Relaxed surfaces of ZnV2O6 (P-1)

Miller indices refer to the conventional cell with roughly a = 4.8 Å, b = 7.2 Å, c = 8.9 Å, alpha = 102.1°, beta = 90.2°, gamma = 93.9°. A slab's termination, or an adsorbate's site, needn't be the most stable one. Unless it was free, the lattice is the bulk crystal's, which may come from another functional.

A (110) slab (36 O, 12 V and 6 Zn atoms), relaxed in r2SCAN with the first 36 atoms held:
54
Lattice="8.8731 0 0 -1.5168 8.7524 0 0 0 23.9676" pbc="T T F"
O -0.685 5.852 6.099
O 5.534 2.735 6.8
O 4.631 7.891 6.806
O 5.406 5.365 7.271
V -0.909 5.803 7.651
V 5.437 3.722 8.013
V 4.89 6.937 8.023
O 7.504 4.089 8.131
O 6.974 7.285 8.138
O 0.639 6.017 8.409
O 3.729 3.544 8.52
O 3.261 6.544 8.585
O 1.55 0.254 8.736
Zn 2.664 1.922 8.811
O 1.018 3.142 8.77
Zn 1.662 7.712 8.817
Zn 2.259 4.823 8.966
O 4.27 0.703 9.069
V 7.363 8.59 9.447
O 6.278 2.531 9.467
V 8.323 3.027 9.458
O 5.261 8.333 9.455
V 5.698 0.915 9.933
O 5.502 5.383 9.903
O 8.502 1.4 10.375
O -0.587 4.052 10.685
O -1.185 7.605 10.678
O 2.62 2.177 10.782
O 1.701 7.377 10.789
O 2.403 4.83 11.093
V 5.208 5.315 11.535
O 5.403 0.847 11.565
V 2.582 3.202 12.009
O 4.627 3.699 12.001
V 2.026 6.392 12.021
O 4.127 6.649 12.013
O 6.652 5.568 12.43
Zn 8.599 1.372 12.538
O 1.015 3.079 12.691
Zn -0.636 4.307 12.655
O 0.494 5.969 12.736
Zn -1.149 7.267 12.655
O 6.111 8.423 12.9
O 7.171 2.688 12.957
O 1.373 0.206 13.072
O 3.402 2.133 13.337
O 2.41 7.707 13.329
V 5.461 2.505 13.465
V 4.481 8.037 13.461
V 2.926 0.426 13.819
O 5.506 0.867 14.209
O 5.361 3.495 14.673
O 4.735 7.081 14.677
O 2.714 0.379 15.373

A (110) slab with H2O added as an adsorbate (2 H, 37 O, 12 V and 6 Zn atoms), relaxed in r2SCAN with the first 36 atoms held:
57
Lattice="8.8731 0 0 -1.5168 8.7524 0 0 0 23.9676" pbc="T T F"
O -0.685 5.852 6.099
O 5.534 2.735 6.8
O 4.631 7.891 6.806
O 5.406 5.365 7.271
V -0.909 5.803 7.651
V 5.437 3.722 8.013
V 4.89 6.937 8.023
O 7.504 4.089 8.131
O 6.974 7.285 8.138
O 0.639 6.017 8.409
O 3.729 3.544 8.52
O 3.261 6.544 8.585
O 1.55 0.254 8.736
Zn 2.664 1.922 8.811
O 1.018 3.142 8.77
Zn 1.662 7.712 8.817
Zn 2.259 4.823 8.966
O 4.27 0.703 9.069
V 7.363 8.59 9.447
O 6.278 2.531 9.467
V 8.323 3.027 9.458
O 5.261 8.333 9.455
V 5.698 0.915 9.933
O 5.502 5.383 9.903
O 8.502 1.4 10.375
O -0.587 4.052 10.685
O -1.185 7.605 10.678
O 2.62 2.177 10.782
O 1.701 7.377 10.789
O 2.403 4.83 11.093
V 5.208 5.315 11.535
O 5.403 0.847 11.565
V 2.582 3.202 12.009
O 4.627 3.699 12.001
V 2.026 6.392 12.021
O 4.127 6.649 12.013
O 6.644 5.561 12.444
Zn 8.58 1.374 12.523
Zn -0.63 4.313 12.635
Zn -1.166 7.262 12.643
O 0.997 3.047 12.674
O 0.462 5.999 12.72
O 6.089 8.417 12.896
O 7.161 2.7 12.961
O 1.319 0.205 13.087
O 3.417 2.085 13.315
O 2.403 7.771 13.3
V 4.463 8.048 13.449
V 5.456 2.503 13.458
V 2.877 0.425 13.813
O 2.77 4.926 13.775
O 5.554 0.88 14.219
H 3.608 5.147 14.217
H 2.119 4.821 14.477
O 4.68 7.039 14.648
O 5.317 3.519 14.655
O 2.703 0.382 15.379

A (110) slab with H2O added as an adsorbate (2 H, 37 O, 12 V and 6 Zn atoms), relaxed in r2SCAN with the first 36 atoms held:
57
Lattice="8.8731 0 0 -1.5168 8.7524 0 0 0 23.9676" pbc="T T F"
O -0.685 5.852 6.099
O 5.534 2.735 6.8
O 4.631 7.891 6.806
O 5.406 5.365 7.271
V -0.909 5.803 7.651
V 5.437 3.722 8.013
V 4.89 6.937 8.023
O 7.504 4.089 8.131
O 6.974 7.285 8.138
O 0.639 6.017 8.409
O 3.729 3.544 8.52
O 3.261 6.544 8.585
O 1.55 0.254 8.736
Zn 2.664 1.922 8.811
O 1.018 3.142 8.77
Zn 1.662 7.712 8.817
Zn 2.259 4.823 8.966
O 4.27 0.703 9.069
V 7.363 8.59 9.447
O 6.278 2.531 9.467
V 8.323 3.027 9.458
O 5.261 8.333 9.455
V 5.698 0.915 9.933
O 5.502 5.383 9.903
O 8.502 1.4 10.375
O -0.587 4.052 10.685
O -1.185 7.605 10.678
O 2.62 2.177 10.782
O 1.701 7.377 10.789
O 2.403 4.83 11.093
V 5.208 5.315 11.535
O 5.403 0.847 11.565
V 2.582 3.202 12.009
O 4.627 3.699 12.001
V 2.026 6.392 12.021
O 4.127 6.649 12.013
O 6.649 5.559 12.411
Zn 8.602 1.401 12.463
O 1.015 3.086 12.693
Zn -0.633 4.324 12.659
O 0.524 5.948 12.729
Zn -1.166 7.26 12.794
O 6.068 8.481 12.829
O 1.388 0.246 12.966
O 7.169 2.702 12.953
O 2.414 7.733 13.327
O 3.4 2.135 13.355
V 4.484 8.076 13.425
V 5.465 2.526 13.458
V 2.893 0.428 13.782
O 5.519 0.884 14.204
O 5.365 3.515 14.671
O 4.822 7.131 14.661
O 7.568 6.828 14.841
H 6.618 6.876 15.07
O 2.574 0.31 15.328
H -0.832 7.449 15.411
